Relaxed structures from a DFT study of a neutral Al atom on Si's site in clean Si(001)-2×1, with its top two layers of Ge

They can include metastable forms and reference structures, such as a clean host or a free molecule. Learned potentials proposed many of the starting structures, and made any amorphous part.

A slab (AlGe32H32Si191, net moment 1 μB), relaxed in r2SCAN+rVV10 with the first 64 atoms held:
256
Lattice="15.3748 0 0 0 15.3748 0 0 0 32.5" pbc="T T F"
H 1.133 1.922 6
H 2.711 1.922 6
H 4.977 1.922 6
H 6.554 1.922 6
H 8.82 1.922 6
H 10.398 1.922 6
H 12.664 1.922 6
H 14.242 1.922 6
H 1.133 5.766 6
H 2.711 5.766 6
H 4.977 5.766 6
H 6.554 5.766 6
H 8.82 5.766 6
H 10.398 5.766 6
H 12.664 5.766 6
H 14.242 5.766 6
H 1.133 9.609 6
H 2.711 9.609 6
H 4.977 9.609 6
H 6.554 9.609 6
H 8.82 9.609 6
H 10.398 9.609 6
H 12.664 9.609 6
H 14.242 9.609 6
H 1.133 13.453 6
H 2.711 13.453 6
H 4.977 13.453 6
H 6.554 13.453 6
H 8.82 13.453 6
H 10.398 13.453 6
H 12.664 13.453 6
H 14.242 13.453 6
Si 0 1.922 6.968
Si 3.844 1.922 6.968
Si 7.687 1.922 6.968
Si 11.531 1.922 6.968
Si 0 5.766 6.968
Si 3.844 5.766 6.968
Si 7.687 5.766 6.968
Si 11.531 5.766 6.968
Si 0 9.609 6.968
Si 3.844 9.609 6.968
Si 7.687 9.609 6.968
Si 11.531 9.609 6.968
Si 0 13.453 6.968
Si 3.844 13.453 6.968
Si 7.687 13.453 6.968
Si 11.531 13.453 6.968
Si 0 0 8.327
Si 3.844 0 8.327
Si 7.687 0 8.327
Si 11.531 0 8.327
Si 0 3.844 8.327
Si 3.844 3.844 8.327
Si 7.687 3.844 8.327
Si 11.531 3.844 8.327
Si 0 7.687 8.327
Si 3.844 7.687 8.327
Si 7.687 7.687 8.327
Si 11.531 7.687 8.327
Si 0 11.531 8.327
Si 3.844 11.531 8.327
Si 7.687 11.531 8.327
Si 11.531 11.531 8.327
Si 1.922 0.001 9.682
Si 5.765 0 9.687
Si 9.609 0.001 9.682
Si 13.453 0 9.687
Si 1.922 3.845 9.681
Si 5.766 3.844 9.686
Si 9.609 3.844 9.681
Si 13.453 3.844 9.686
Si 1.922 7.686 9.682
Si 5.765 7.687 9.687
Si 9.609 7.687 9.682
Si 13.453 7.687 9.687
Si 1.922 11.532 9.683
Si 5.766 11.531 9.687
Si 9.609 11.531 9.682
Si 13.453 11.531 9.687
Si 1.922 1.924 11.036
Si 5.766 1.923 11.046
Si 9.609 1.923 11.038
Si 13.452 1.923 11.047
Si 1.922 5.765 11.04
Si 5.766 5.765 11.048
Si 9.609 5.765 11.039
Si 13.452 5.765 11.048
Si 1.922 9.608 11.037
Si 5.766 9.608 11.046
Si 9.609 9.609 11.038
Si 13.452 9.608 11.047
Si 1.922 13.455 11.039
Si 5.766 13.453 11.048
Si 9.609 13.453 11.038
Si 13.453 13.453 11.048
Si 0.005 1.924 12.399
Si 3.838 1.925 12.398
Si 7.693 1.924 12.401
Si 11.525 1.924 12.401
Si 0.004 5.765 12.403
Si 3.839 5.764 12.402
Si 7.693 5.765 12.402
Si 11.525 5.765 12.403
Si 0.006 9.606 12.399
Si 3.839 9.608 12.4
Si 7.693 9.608 12.401
Si 11.525 9.608 12.402
Si 0.005 13.453 12.403
Si 3.839 13.455 12.403
Si 7.693 13.454 12.402
Si 11.525 13.454 12.402
Si 0.011 0.004 13.758
Si 3.841 0.007 13.758
Si 7.699 0.003 13.76
Si 11.524 0.003 13.759
Si 0.004 3.843 13.762
Si 3.835 3.843 13.763
Si 7.695 3.844 13.763
Si 11.519 3.844 13.763
Si 0.008 7.686 13.762
Si 3.839 7.686 13.76
Si 7.699 7.686 13.762
Si 11.524 7.686 13.762
Si 0.006 11.526 13.757
Si 3.83 11.53 13.757
Si 7.693 11.53 13.758
Si 11.519 11.53 13.759
Si 1.927 0.001 15.131
Si 5.77 0.013 15.102
Si 9.613 0.006 15.137
Si 13.456 0.004 15.098
Si 1.919 3.841 15.136
Si 5.765 3.845 15.106
Si 9.606 3.845 15.141
Si 13.449 3.843 15.105
Si 1.925 7.684 15.135
Si 5.769 7.686 15.104
Si 9.612 7.685 15.14
Si 13.453 7.684 15.106
Si 1.917 11.525 15.136
Si 5.76 11.534 15.095
Si 9.605 11.529 15.136
Si 13.451 11.523 15.098
Si 5.763 9.614 16.447
Si 5.758 13.461 16.44
Si 13.462 13.45 16.437
Si 1.925 1.919 16.502
Si 5.781 1.93 16.469
Si 9.611 1.926 16.511
Si 13.447 1.922 16.459
Si 1.921 5.762 16.501
Si 5.77 5.765 16.459
Si 9.609 5.766 16.51
Si 13.448 5.762 16.46
Si 1.917 9.602 16.505
Si 9.607 9.608 16.506
Si 13.443 9.605 16.458
Si 1.923 13.452 16.493
Si 9.609 13.455 16.495
Si 3.875 1.926 17.837
Si 15.35 1.906 17.833
Si 3.868 5.764 17.835
Si 7.663 5.772 17.848
Si 11.554 5.76 17.85
Si 15.35 5.756 17.836
Si 3.87 9.612 17.834
Si 7.654 9.613 17.833
Si 11.549 9.597 17.849
Si 15.341 9.592 17.838
Si 11.569 13.446 17.813
Si 15.354 13.449 17.827
Si 3.866 13.455 17.829
Si 7.652 13.472 17.817
Si 7.678 1.941 17.867
Si 11.553 1.93 17.852
Si 3.872 0.001 19.189
Si 7.646 0 19.203
Si 3.901 3.847 19.2
Si 15.354 3.827 19.185
Si 7.702 3.871 19.238
Si 11.569 3.851 19.227
Si 3.864 7.688 19.19
Si 7.637 7.697 19.199
Si 11.522 7.676 19.216
Si 15.307 7.669 19.206
Si 3.889 11.537 19.193
Si 11.583 11.538 19.184
Si 15.352 11.523 19.178
Si 7.648 11.554 19.166
Si 11.57 15.357 19.176
Si 15.328 15.362 19.2
Si 9.606 11.584 20.436
Si 1.915 -0.002 20.477
Si 1.935 3.831 20.47
Si 1.902 7.69 20.469
Si 9.564 7.68 20.509
Si 1.929 11.526 20.472
Si 9.622 15.349 20.464
Si 5.748 0.004 20.629
Si 5.794 3.843 20.634
Si 13.483 3.815 20.627
Si 9.647 3.883 20.566
Si 5.745 7.689 20.628
Si 13.41 7.657 20.643
Si 5.783 11.546 20.619
Si 13.479 11.519 20.613
Si 13.434 15.351 20.629
Si 9.618 9.66 21.706
Si 1.927 1.917 21.819
Si 9.619 1.893 21.756
Si 1.911 5.761 21.782
Si 1.915 9.607 21.813
Si 1.922 13.448 21.802
Si 9.617 13.453 21.829
Si 5.77 1.924 22.01
Si 13.455 1.893 22.009
Si 13.487 5.719 22.025
Si 5.705 5.767 22.013
Si 5.737 9.62 21.99
Si 13.458 9.598 21.987
Si 13.458 13.425 22.009
Si 5.763 13.46 22.012
Al 9.589 5.846 22.117
Ge 7.76 9.609 23.246
Ge 11.438 9.689 23.243
Ge 7.784 1.815 23.283
Ge 11.454 1.952 23.316
Ge 3.738 5.633 23.338
Ge 0.085 5.879 23.341
Ge 3.782 13.325 23.348
Ge 0.061 13.569 23.347
Ge 0.054 1.765 23.36
Ge 3.799 2.064 23.362
Ge 0.043 9.459 23.355
Ge 3.781 9.754 23.361
Ge 11.494 13.222 23.374
Ge 7.734 13.639 23.371
Ge 11.693 5.433 23.576
Ge 7.47 5.801 23.607
Ge 10.828 7.529 24.148
Ge 2.871 0.008 24.192
Ge 0.984 3.818 24.193
Ge 8.633 3.866 24.225
Ge 2.85 7.698 24.188
Ge 0.972 11.512 24.191
Ge 8.695 11.601 24.211
Ge 10.545 15.278 24.184
Ge 8.424 7.731 24.657
Ge 8.185 0.065 25.039
Ge 3.345 3.852 25.046
Ge 0.489 7.668 25.039
Ge 11.061 11.402 25.044
Ge 3.336 11.542 25.045
Ge 0.507 15.352 25.042
Ge 10.998 3.642 25.118

A slab (AlGe32H32Si191, net moment 1 μB), relaxed in r2SCAN+rVV10 with the first 64 atoms held:
256
Lattice="15.3748 0 0 0 15.3748 0 0 0 32.5" pbc="T T F"
H 1.133 1.922 6
H 2.711 1.922 6
H 4.977 1.922 6
H 6.554 1.922 6
H 8.82 1.922 6
H 10.398 1.922 6
H 12.664 1.922 6
H 14.242 1.922 6
H 1.133 5.766 6
H 2.711 5.766 6
H 4.977 5.766 6
H 6.554 5.766 6
H 8.82 5.766 6
H 10.398 5.766 6
H 12.664 5.766 6
H 14.242 5.766 6
H 1.133 9.609 6
H 2.711 9.609 6
H 4.977 9.609 6
H 6.554 9.609 6
H 8.82 9.609 6
H 10.398 9.609 6
H 12.664 9.609 6
H 14.242 9.609 6
H 1.133 13.453 6
H 2.711 13.453 6
H 4.977 13.453 6
H 6.554 13.453 6
H 8.82 13.453 6
H 10.398 13.453 6
H 12.664 13.453 6
H 14.242 13.453 6
Si 0 1.922 6.968
Si 3.844 1.922 6.968
Si 7.687 1.922 6.968
Si 11.531 1.922 6.968
Si 0 5.766 6.968
Si 3.844 5.766 6.968
Si 7.687 5.766 6.968
Si 11.531 5.766 6.968
Si 0 9.609 6.968
Si 3.844 9.609 6.968
Si 7.687 9.609 6.968
Si 11.531 9.609 6.968
Si 0 13.453 6.968
Si 3.844 13.453 6.968
Si 7.687 13.453 6.968
Si 11.531 13.453 6.968
Si 0 0 8.327
Si 3.844 0 8.327
Si 7.687 0 8.327
Si 11.531 0 8.327
Si 0 3.844 8.327
Si 3.844 3.844 8.327
Si 7.687 3.844 8.327
Si 11.531 3.844 8.327
Si 0 7.687 8.327
Si 3.844 7.687 8.327
Si 7.687 7.687 8.327
Si 11.531 7.687 8.327
Si 0 11.531 8.327
Si 3.844 11.531 8.327
Si 7.687 11.531 8.327
Si 11.531 11.531 8.327
Si 1.922 0 9.682
Si 5.766 0 9.686
Si 9.609 0 9.682
Si 13.453 0 9.683
Si 1.922 3.844 9.683
Si 5.765 3.844 9.687
Si 9.609 3.844 9.682
Si 13.453 3.843 9.687
Si 1.922 7.687 9.682
Si 5.766 7.687 9.687
Si 9.609 7.687 9.682
Si 13.453 7.687 9.686
Si 1.922 11.531 9.683
Si 5.765 11.531 9.687
Si 9.609 11.531 9.682
Si 13.453 11.531 9.687
Si 1.923 1.921 11.039
Si 5.766 1.921 11.047
Si 9.608 1.922 11.039
Si 13.453 1.919 11.043
Si 1.922 5.765 11.039
Si 5.766 5.766 11.048
Si 9.609 5.766 11.039
Si 13.453 5.766 11.047
Si 1.922 9.609 11.039
Si 5.766 9.609 11.047
Si 9.609 9.61 11.039
Si 13.453 9.609 11.047
Si 1.923 13.453 11.039
Si 5.766 13.454 11.047
Si 9.608 13.453 11.039
Si 13.453 13.456 11.044
Si 0.003 1.918 12.399
Si 3.84 1.922 12.403
Si 7.691 1.922 12.403
Si 11.528 1.919 12.399
Si 0.005 5.765 12.401
Si 3.839 5.767 12.403
Si 7.692 5.766 12.403
Si 11.526 5.766 12.401
Si 0.005 9.609 12.401
Si 3.839 9.608 12.403
Si 7.692 9.609 12.403
Si 11.526 9.609 12.401
Si 0.003 13.456 12.399
Si 3.84 13.453 12.403
Si 7.691 13.452 12.403
Si 11.528 13.457 12.398
Si 0.007 -0.001 13.763
Si 3.835 0 13.764
Si 7.692 0 13.762
Si 11.519 0 13.764
Si 0.007 3.839 13.756
Si 3.839 3.844 13.761
Si 7.696 3.843 13.762
Si 11.529 3.84 13.754
Si 0.006 7.687 13.761
Si 3.835 7.688 13.764
Si 7.692 7.687 13.762
Si 11.52 7.688 13.761
Si 0.007 11.535 13.756
Si 3.839 11.531 13.761
Si 7.696 11.531 13.762
Si 11.529 11.536 13.754
Si 1.921 0 15.141
Si 5.763 0 15.109
Si 9.603 0 15.141
Si 13.45 0 15.105
Si 1.92 3.839 15.127
Si 5.767 3.849 15.108
Si 9.618 3.838 15.127
Si 13.455 3.845 15.102
Si 1.918 7.687 15.137
Si 5.764 7.687 15.108
Si 9.606 7.687 15.137
Si 13.45 7.687 15.104
Si 1.92 11.536 15.128
Si 5.767 11.525 15.108
Si 9.618 11.536 15.126
Si 13.456 11.53 15.102
Si 1.925 1.924 16.504
Si 5.765 1.925 16.459
Si 9.605 1.924 16.504
Si 13.452 1.924 16.455
Si 1.919 5.755 16.492
Si 5.766 5.769 16.466
Si 9.614 5.754 16.491
Si 13.454 5.766 16.457
Si 1.918 9.62 16.492
Si 5.765 9.606 16.466
Si 9.614 9.621 16.49
Si 13.454 9.609 16.457
Si 5.765 13.449 16.458
Si 1.925 13.451 16.505
Si 9.604 13.45 16.504
Si 13.452 13.451 16.455
Si 3.871 1.926 17.847
Si 7.658 1.932 17.847
Si 11.553 1.921 17.837
Si 15.351 1.93 17.836
Si 3.853 5.776 17.831
Si 7.68 5.767 17.829
Si 11.554 5.77 17.837
Si 15.353 5.767 17.837
Si 3.852 9.599 17.832
Si 7.681 9.607 17.828
Si 11.554 9.602 17.837
Si 15.353 9.61 17.837
Si 3.871 13.45 17.847
Si 7.658 13.442 17.846
Si 15.351 13.448 17.836
Si 11.553 13.451 17.837
Si 3.895 0 19.209
Si 7.656 -0.001 19.193
Si 11.576 -0.002 19.196
Si 15.35 0.002 19.182
Si 11.553 3.846 19.191
Si 15.326 3.849 19.202
Si 3.873 3.856 19.198
Si 7.631 3.855 19.212
Si 3.864 7.688 19.189
Si 7.704 7.688 19.168
Si 11.593 7.686 19.211
Si 15.347 7.689 19.2
Si 3.873 11.52 19.198
Si 7.631 11.519 19.212
Si 11.553 11.526 19.191
Si 15.327 11.528 19.202
Si 1.927 0.003 20.477
Si 9.597 3.846 20.483
Si 1.914 3.852 20.48
Si 1.927 7.69 20.474
Si 9.631 7.685 20.469
Si 1.914 11.528 20.48
Si 9.597 11.523 20.482
Si 9.613 15.372 20.475
Si 5.787 0 20.645
Si 13.473 0 20.618
Si 13.43 3.846 20.628
Si 13.479 7.688 20.629
Si 13.43 11.528 20.628
Si 5.74 3.846 20.657
Al 5.801 7.687 20.668
Si 5.741 11.529 20.657
Si 1.918 1.927 21.805
Si 9.609 1.918 21.807
Si 1.933 5.77 21.82
Si 9.604 5.767 21.818
Si 1.935 9.611 21.821
Si 9.605 9.602 21.82
Si 1.918 13.454 21.805
Si 9.608 13.451 21.806
Si 5.763 1.919 22.033
Si 13.45 1.918 21.999
Si 13.457 5.767 22.012
Si 13.457 9.607 22.013
Si 5.763 13.456 22.033
Si 13.45 13.456 21.999
Si 5.77 5.709 22.112
Si 5.771 9.666 22.112
Ge 11.478 1.785 23.343
Ge 0.048 2.05 23.344
Ge 0.048 13.321 23.344
Ge 11.477 13.59 23.341
Ge 3.772 1.794 23.36
Ge 7.751 2.067 23.363
Ge 0.057 5.629 23.357
Ge 7.765 5.603 23.399
Ge 3.779 5.872 23.398
Ge 11.479 5.902 23.353
Ge 3.782 9.502 23.402
Ge 11.481 9.473 23.355
Ge 0.059 9.742 23.356
Ge 7.764 9.773 23.402
Ge 7.753 13.309 23.36
Ge 3.771 13.58 23.357
Ge 8.697 0 24.195
Ge 2.796 3.828 24.244
Ge 10.576 3.842 24.217
Ge 0.974 7.685 24.217
Ge 8.692 7.688 24.225
Ge 2.797 11.545 24.244
Ge 10.576 11.535 24.216
Ge 0.977 15.372 24.201
Ge 11.052 0 25.049
Ge 0.435 3.829 25.062
Ge 8.241 3.819 25.102
Ge 3.324 7.686 25.081
Ge 11.054 7.687 25.057
Ge 0.436 11.542 25.061
Ge 8.243 11.559 25.103
Ge 3.331 15.373 25.062

A slab (AlGe32H32Si191, net moment 1 μB), relaxed in r2SCAN+rVV10 with the first 64 atoms held:
256
Lattice="15.3748 0 0 0 15.3748 0 0 0 32.5" pbc="T T F"
H 1.133 1.922 6
H 2.711 1.922 6
H 4.977 1.922 6
H 6.554 1.922 6
H 8.82 1.922 6
H 10.398 1.922 6
H 12.664 1.922 6
H 14.242 1.922 6
H 1.133 5.766 6
H 2.711 5.766 6
H 4.977 5.766 6
H 6.554 5.766 6
H 8.82 5.766 6
H 10.398 5.766 6
H 12.664 5.766 6
H 14.242 5.766 6
H 1.133 9.609 6
H 2.711 9.609 6
H 4.977 9.609 6
H 6.554 9.609 6
H 8.82 9.609 6
H 10.398 9.609 6
H 12.664 9.609 6
H 14.242 9.609 6
H 1.133 13.453 6
H 2.711 13.453 6
H 4.977 13.453 6
H 6.554 13.453 6
H 8.82 13.453 6
H 10.398 13.453 6
H 12.664 13.453 6
H 14.242 13.453 6
Si 0 1.922 6.968
Si 3.844 1.922 6.968
Si 7.687 1.922 6.968
Si 11.531 1.922 6.968
Si 0 5.766 6.968
Si 3.844 5.766 6.968
Si 7.687 5.766 6.968
Si 11.531 5.766 6.968
Si 0 9.609 6.968
Si 3.844 9.609 6.968
Si 7.687 9.609 6.968
Si 11.531 9.609 6.968
Si 0 13.453 6.968
Si 3.844 13.453 6.968
Si 7.687 13.453 6.968
Si 11.531 13.453 6.968
Si 0 0 8.327
Si 3.844 0 8.327
Si 7.687 0 8.327
Si 11.531 0 8.327
Si 0 3.844 8.327
Si 3.844 3.844 8.327
Si 7.687 3.844 8.327
Si 11.531 3.844 8.327
Si 0 7.687 8.327
Si 3.844 7.687 8.327
Si 7.687 7.687 8.327
Si 11.531 7.687 8.327
Si 0 11.531 8.327
Si 3.844 11.531 8.327
Si 7.687 11.531 8.327
Si 11.531 11.531 8.327
Si 1.922 0 9.682
Si 5.765 0 9.686
Si 9.609 0 9.682
Si 13.453 0 9.683
Si 1.922 3.844 9.682
Si 5.766 3.844 9.687
Si 9.609 3.844 9.683
Si 13.453 3.843 9.687
Si 1.922 7.687 9.682
Si 5.765 7.687 9.687
Si 9.609 7.687 9.682
Si 13.453 7.687 9.686
Si 1.922 11.531 9.682
Si 5.766 11.531 9.687
Si 9.609 11.531 9.683
Si 13.453 11.531 9.687
Si 1.923 1.921 11.039
Si 5.766 1.921 11.047
Si 9.608 1.921 11.039
Si 13.453 1.919 11.044
Si 1.922 5.765 11.039
Si 5.766 5.766 11.047
Si 9.609 5.766 11.039
Si 13.453 5.766 11.047
Si 1.922 9.609 11.039
Si 5.766 9.609 11.048
Si 9.609 9.609 11.039
Si 13.453 9.609 11.047
Si 1.923 13.453 11.039
Si 5.766 13.454 11.047
Si 9.608 13.454 11.039
Si 13.453 13.456 11.043
Si 0.003 1.918 12.398
Si 3.84 1.922 12.403
Si 7.691 1.921 12.403
Si 11.528 1.919 12.399
Si 0.005 5.765 12.401
Si 3.839 5.766 12.403
Si 7.692 5.766 12.402
Si 11.526 5.766 12.401
Si 0.005 9.609 12.401
Si 3.839 9.609 12.403
Si 7.692 9.608 12.403
Si 11.526 9.61 12.401
Si 0.003 13.456 12.399
Si 3.84 13.453 12.403
Si 7.691 13.453 12.403
Si 11.528 13.456 12.399
Si 0.012 0 13.764
Si 3.84 0 13.762
Si 7.696 0 13.764
Si 11.525 0 13.763
Si 0.002 3.839 13.754
Si 3.835 3.844 13.762
Si 7.692 3.844 13.761
Si 11.524 3.84 13.756
Si 0.011 7.687 13.761
Si 3.839 7.688 13.762
Si 7.697 7.687 13.764
Si 11.525 7.688 13.761
Si 0.002 11.535 13.754
Si 3.835 11.531 13.762
Si 7.692 11.531 13.761
Si 11.524 11.536 13.756
Si 1.928 0 15.141
Si 5.768 0 15.109
Si 9.61 0 15.141
Si 13.456 0 15.104
Si 1.913 3.838 15.126
Si 5.764 3.849 15.108
Si 9.611 3.839 15.128
Si 13.45 3.845 15.102
Si 1.925 7.687 15.137
Si 5.767 7.687 15.108
Si 9.613 7.687 15.137
Si 13.455 7.687 15.104
Si 1.913 11.537 15.127
Si 5.764 11.525 15.108
Si 9.611 11.536 15.127
Si 13.451 11.53 15.102
Si 1.927 1.925 16.504
Si 5.766 1.925 16.459
Si 9.606 1.924 16.504
Si 13.454 1.923 16.455
Si 1.917 5.754 16.49
Si 5.766 5.769 16.466
Si 9.613 5.755 16.491
Si 13.452 5.766 16.457
Si 1.917 9.621 16.491
Si 5.766 9.606 16.466
Si 9.613 9.62 16.492
Si 13.452 9.609 16.457
Si 5.766 13.449 16.459
Si 1.926 13.451 16.504
Si 9.606 13.45 16.504
Si 13.454 13.451 16.455
Si 3.873 1.932 17.846
Si 7.66 1.925 17.847
Si 11.555 1.927 17.836
Si 15.353 1.923 17.837
Si 3.85 5.768 17.828
Si 7.679 5.776 17.831
Si 11.553 5.765 17.837
Si 15.351 5.772 17.837
Si 3.851 9.608 17.829
Si 7.679 9.599 17.831
Si 11.553 9.607 17.837
Si 15.351 9.605 17.837
Si 3.873 13.443 17.847
Si 7.66 13.449 17.847
Si 11.555 13.445 17.835
Si 15.353 13.454 17.837
Si 3.876 0.001 19.193
Si 7.637 -0.001 19.209
Si 15.33 0.001 19.196
Si 11.579 3.846 19.202
Si 15.353 3.849 19.191
Si 3.9 3.856 19.212
Si 7.658 3.856 19.198
Si 3.827 7.687 19.168
Si 7.667 7.687 19.189
Si 11.558 7.686 19.2
Si 15.313 7.688 19.211
Si 3.9 11.52 19.212
Si 7.658 11.519 19.198
Si 11.58 11.526 19.202
Si 15.353 11.529 19.191
Si 11.556 15.373 19.182
Si 1.918 0.003 20.475
Si 9.617 3.848 20.48
Si 1.934 3.852 20.482
Si 1.9 7.69 20.469
Si 9.604 7.685 20.474
Si 1.934 11.529 20.483
Si 9.617 11.524 20.48
Si 9.605 15.372 20.477
Si 5.744 0 20.645
Si 13.432 -0.001 20.618
Si 13.476 3.847 20.628
Si 13.426 7.687 20.629
Si 13.476 11.529 20.628
Si 5.79 3.846 20.656
Al 5.73 7.688 20.668
Si 5.791 11.529 20.657
Si 1.923 1.924 21.806
Si 9.613 1.921 21.804
Si 1.926 5.773 21.819
Si 9.597 5.765 21.822
Si 1.927 9.608 21.819
Si 9.598 9.606 21.819
Si 9.613 13.449 21.807
Si 1.923 13.457 21.807
Si 5.768 1.919 22.033
Si 13.455 1.918 21.998
Si 13.448 5.767 22.012
Si 13.449 9.607 22.012
Si 5.768 13.457 22.033
Si 13.456 13.456 22
Si 5.76 5.709 22.112
Si 5.761 9.666 22.112
Ge 0.053 1.783 23.341
Ge 11.482 2.051 23.343
Ge 11.484 13.322 23.346
Ge 0.054 13.589 23.342
Ge 7.761 1.796 23.357
Ge 3.778 2.066 23.36
Ge 3.767 5.602 23.401
Ge 11.473 5.63 23.357
Ge 0.051 5.9 23.354
Ge 7.749 5.873 23.402
Ge 0.051 9.472 23.353
Ge 7.752 9.504 23.398
Ge 11.473 9.744 23.355
Ge 3.767 9.773 23.4
Ge 3.78 13.309 23.363
Ge 7.76 13.582 23.361
Ge 2.834 0 24.194
Ge 10.554 -0.001 24.202
Ge 0.954 3.839 24.215
Ge 8.735 3.83 24.244
Ge 2.839 7.688 24.224
Ge 10.556 7.687 24.216
Ge 0.955 11.532 24.217
Ge 8.735 11.547 24.245
Ge 0.48 -0.001 25.049
Ge 8.201 0.003 25.062
Ge 3.288 3.817 25.102
Ge 11.096 3.83 25.062
Ge 0.478 7.687 25.056
Ge 8.207 7.69 25.081
Ge 11.097 11.542 25.063
Ge 3.29 11.556 25.103
